Relaxed structures: K5AgO2Se

A uniaxial stress strained K5AgO2Se along [001]. Positive strain is tensile. Indices refer to the conventional cell of the ordered crystal (P4/mmm). The atoms and the rest of the lattice relaxed, so that the only stress is the imposed one.

K5AgO2Se (P4/mmm), relaxed in r2SCAN+rVV10 (our DFT code):
{"group": "P4/mmm", "cell": {"a": 5.223, "c": 9.163}, "sites": [["Ag", "1b", 0, 0, 0.5], ["K", "1a", 0, 0, 0], ["K", "4i", 0, 0.5, 0.2456], ["O", "2g", 0, 0, 0.2814], ["Se", "1c", 0.5, 0.5, 0]]}

K5AgO2Se (P4/mmm), -2% uniaxial strain along [001], relaxed in HSE06 (our DFT code):
{"group": "P4/mmm", "cell": {"a": 5.31, "c": 9.083}, "sites": [["Ag", "1b", 0, 0, 0.5], ["K", "1a", 0, 0, 0], ["K", "4i", 0, 0.5, 0.244], ["O", "2g", 0, 0, 0.28], ["Se", "1c", 0.5, 0.5, 0]]}

K5AgO2Se (P4/mmm), -2% uniaxial strain along [001], relaxed in PBEsol (GPAW):
{"group": "P4/mmm", "cell": {"a": 5.264, "c": 8.943}, "sites": [["Ag", "1b", 0, 0, 0.5], ["K", "1a", 0, 0, 0], ["K", "4i", 0, 0.5, 0.2458], ["O", "2g", 0, 0, 0.2785], ["Se", "1c", 0.5, 0.5, 0]]}

K5AgO2Se (P4/mmm), -2% uniaxial strain along [001], relaxed in r2SCAN (our DFT code):
{"group": "P4/mmm", "cell": {"a": 5.291, "c": 9.025}, "sites": [["Ag", "1b", 0, 0, 0.5], ["K", "1a", 0, 0, 0], ["K", "4i", 0, 0.5, 0.2455], ["O", "2g", 0, 0, 0.279], ["Se", "1c", 0.5, 0.5, 0]]}

K5AgO2Se (P4/mmm), -2% uniaxial strain along [001], relaxed in r2SCAN+rVV10 (our DFT code):
{"group": "P4/mmm", "cell": {"a": 5.252, "c": 8.975}, "sites": [["Ag", "1b", 0, 0, 0.5], ["K", "1a", 0, 0, 0], ["K", "4i", 0, 0.5, 0.2456], ["O", "2g", 0, 0, 0.2785], ["Se", "1c", 0.5, 0.5, 0]]}

K5AgO2Se (P4/mmm), -1% uniaxial strain along [001], relaxed in HSE06 (our DFT code):
{"group": "P4/mmm", "cell": {"a": 5.294, "c": 9.176}, "sites": [["Ag", "1b", 0, 0, 0.5], ["K", "1a", 0, 0, 0], ["K", "4i", 0, 0.5, 0.2441], ["O", "2g", 0, 0, 0.2815], ["Se", "1c", 0.5, 0.5, 0]]}

K5AgO2Se (P4/mmm), -1% uniaxial strain along [001], relaxed in PBEsol (GPAW):
{"group": "P4/mmm", "cell": {"a": 5.249, "c": 9.034}, "sites": [["Ag", "1b", 0, 0, 0.5], ["K", "1a", 0, 0, 0], ["K", "4i", 0, 0.5, 0.2458], ["O", "2g", 0, 0, 0.28], ["Se", "1c", 0.5, 0.5, 0]]}

K5AgO2Se (P4/mmm), -1% uniaxial strain along [001], relaxed in r2SCAN (our DFT code):
{"group": "P4/mmm", "cell": {"a": 5.276, "c": 9.117}, "sites": [["Ag", "1b", 0, 0, 0.5], ["K", "1a", 0, 0, 0], ["K", "4i", 0, 0.5, 0.2456], ["O", "2g", 0, 0, 0.2804], ["Se", "1c", 0.5, 0.5, 0]]}

K5AgO2Se (P4/mmm), -1% uniaxial strain along [001], relaxed in r2SCAN+rVV10 (our DFT code):
{"group": "P4/mmm", "cell": {"a": 5.238, "c": 9.067}, "sites": [["Ag", "1b", 0, 0, 0.5], ["K", "1a", 0, 0, 0], ["K", "4i", 0, 0.5, 0.2456], ["O", "2g", 0, 0, 0.2799], ["Se", "1c", 0.5, 0.5, 0]]}

K5AgO2Se (P4/mmm), +1% uniaxial strain along [001], relaxed in HSE06 (our DFT code):
{"group": "P4/mmm", "cell": {"a": 5.263, "c": 9.361}, "sites": [["Ag", "1b", 0, 0, 0.5], ["K", "1a", 0, 0, 0], ["K", "4i", 0, 0.5, 0.2444], ["O", "2g", 0, 0, 0.2846], ["Se", "1c", 0.5, 0.5, 0]]}

K5AgO2Se (P4/mmm), +1% uniaxial strain along [001], relaxed in PBEsol (GPAW):
{"group": "P4/mmm", "cell": {"a": 5.22, "c": 9.217}, "sites": [["Ag", "1b", 0, 0, 0.5], ["K", "1a", 0, 0, 0], ["K", "4i", 0, 0.5, 0.2461], ["O", "2g", 0, 0, 0.283], ["Se", "1c", 0.5, 0.5, 0]]}

K5AgO2Se (P4/mmm), +1% uniaxial strain along [001], relaxed in r2SCAN (our DFT code):
{"group": "P4/mmm", "cell": {"a": 5.247, "c": 9.301}, "sites": [["Ag", "1b", 0, 0, 0.5], ["K", "1a", 0, 0, 0], ["K", "4i", 0, 0.5, 0.2458], ["O", "2g", 0, 0, 0.2834], ["Se", "1c", 0.5, 0.5, 0]]}

K5AgO2Se (P4/mmm), +1% uniaxial strain along [001], relaxed in r2SCAN+rVV10 (our DFT code):
{"group": "P4/mmm", "cell": {"a": 5.21, "c": 9.25}, "sites": [["Ag", "1b", 0, 0, 0.5], ["K", "1a", 0, 0, 0], ["K", "4i", 0, 0.5, 0.2457], ["O", "2g", 0, 0, 0.2828], ["Se", "1c", 0.5, 0.5, 0]]}

K5AgO2Se (P4/mmm), +2% uniaxial strain along [001], relaxed in HSE06 (our DFT code):
{"group": "P4/mmm", "cell": {"a": 5.247, "c": 9.454}, "sites": [["Ag", "1b", 0, 0, 0.5], ["K", "1a", 0, 0, 0], ["K", "4i", 0, 0.5, 0.2446], ["O", "2g", 0, 0, 0.2862], ["Se", "1c", 0.5, 0.5, 0]]}

K5AgO2Se (P4/mmm), +2% uniaxial strain along [001], relaxed in PBEsol (GPAW):
{"group": "P4/mmm", "cell": {"a": 5.206, "c": 9.308}, "sites": [["Ag", "1b", 0, 0, 0.5], ["K", "1a", 0, 0, 0], ["K", "4i", 0, 0.5, 0.2463], ["O", "2g", 0, 0, 0.2846], ["Se", "1c", 0.5, 0.5, 0]]}

K5AgO2Se (P4/mmm), +2% uniaxial strain along [001], relaxed in r2SCAN (our DFT code):
{"group": "P4/mmm", "cell": {"a": 5.233, "c": 9.393}, "sites": [["Ag", "1b", 0, 0, 0.5], ["K", "1a", 0, 0, 0], ["K", "4i", 0, 0.5, 0.2459], ["O", "2g", 0, 0, 0.285], ["Se", "1c", 0.5, 0.5, 0]]}

K5AgO2Se (P4/mmm), +2% uniaxial strain along [001], relaxed in r2SCAN+rVV10 (our DFT code):
{"group": "P4/mmm", "cell": {"a": 5.196, "c": 9.342}, "sites": [["Ag", "1b", 0, 0, 0.5], ["K", "1a", 0, 0, 0], ["K", "4i", 0, 0.5, 0.2458], ["O", "2g", 0, 0, 0.2844], ["Se", "1c", 0.5, 0.5, 0]]}

K5AgO2Se (P4/mmm), +2% uniaxial strain along [001], other dimensions held, relaxed in HSE06 (our DFT code):
{"group": "P4/mmm", "cell": {"a": 5.278, "c": 9.454}, "sites": [["Ag", "1b", 0, 0, 0.5], ["K", "1a", 0, 0, 0], ["K", "4i", 0, 0.5, 0.2447], ["O", "2g", 0, 0, 0.286], ["Se", "1c", 0.5, 0.5, 0]]}

K5AgO2Se (P4/mmm), +2% uniaxial strain along [001], other dimensions held, relaxed in PBEsol (GPAW):
{"group": "P4/mmm", "cell": {"a": 5.235, "c": 9.308}, "sites": [["Ag", "1b", 0, 0, 0.5], ["K", "1a", 0, 0, 0], ["K", "4i", 0, 0.5, 0.2464], ["O", "2g", 0, 0, 0.2845], ["Se", "1c", 0.5, 0.5, 0]]}

K5AgO2Se (P4/mmm), +2% uniaxial strain along [001], other dimensions held, relaxed in r2SCAN (our DFT code):
{"group": "P4/mmm", "cell": {"a": 5.261, "c": 9.393}, "sites": [["Ag", "1b", 0, 0, 0.5], ["K", "1a", 0, 0, 0], ["K", "4i", 0, 0.5, 0.246], ["O", "2g", 0, 0, 0.2848], ["Se", "1c", 0.5, 0.5, 0]]}

K5AgO2Se (P4/mmm), +2% uniaxial strain along [001], other dimensions held, relaxed in r2SCAN+rVV10 (our DFT code):
{"group": "P4/mmm", "cell": {"a": 5.225, "c": 9.342}, "sites": [["Ag", "1b", 0, 0, 0.5], ["K", "1a", 0, 0, 0], ["K", "4i", 0, 0.5, 0.2459], ["O", "2g", 0, 0, 0.2842], ["Se", "1c", 0.5, 0.5, 0]]}
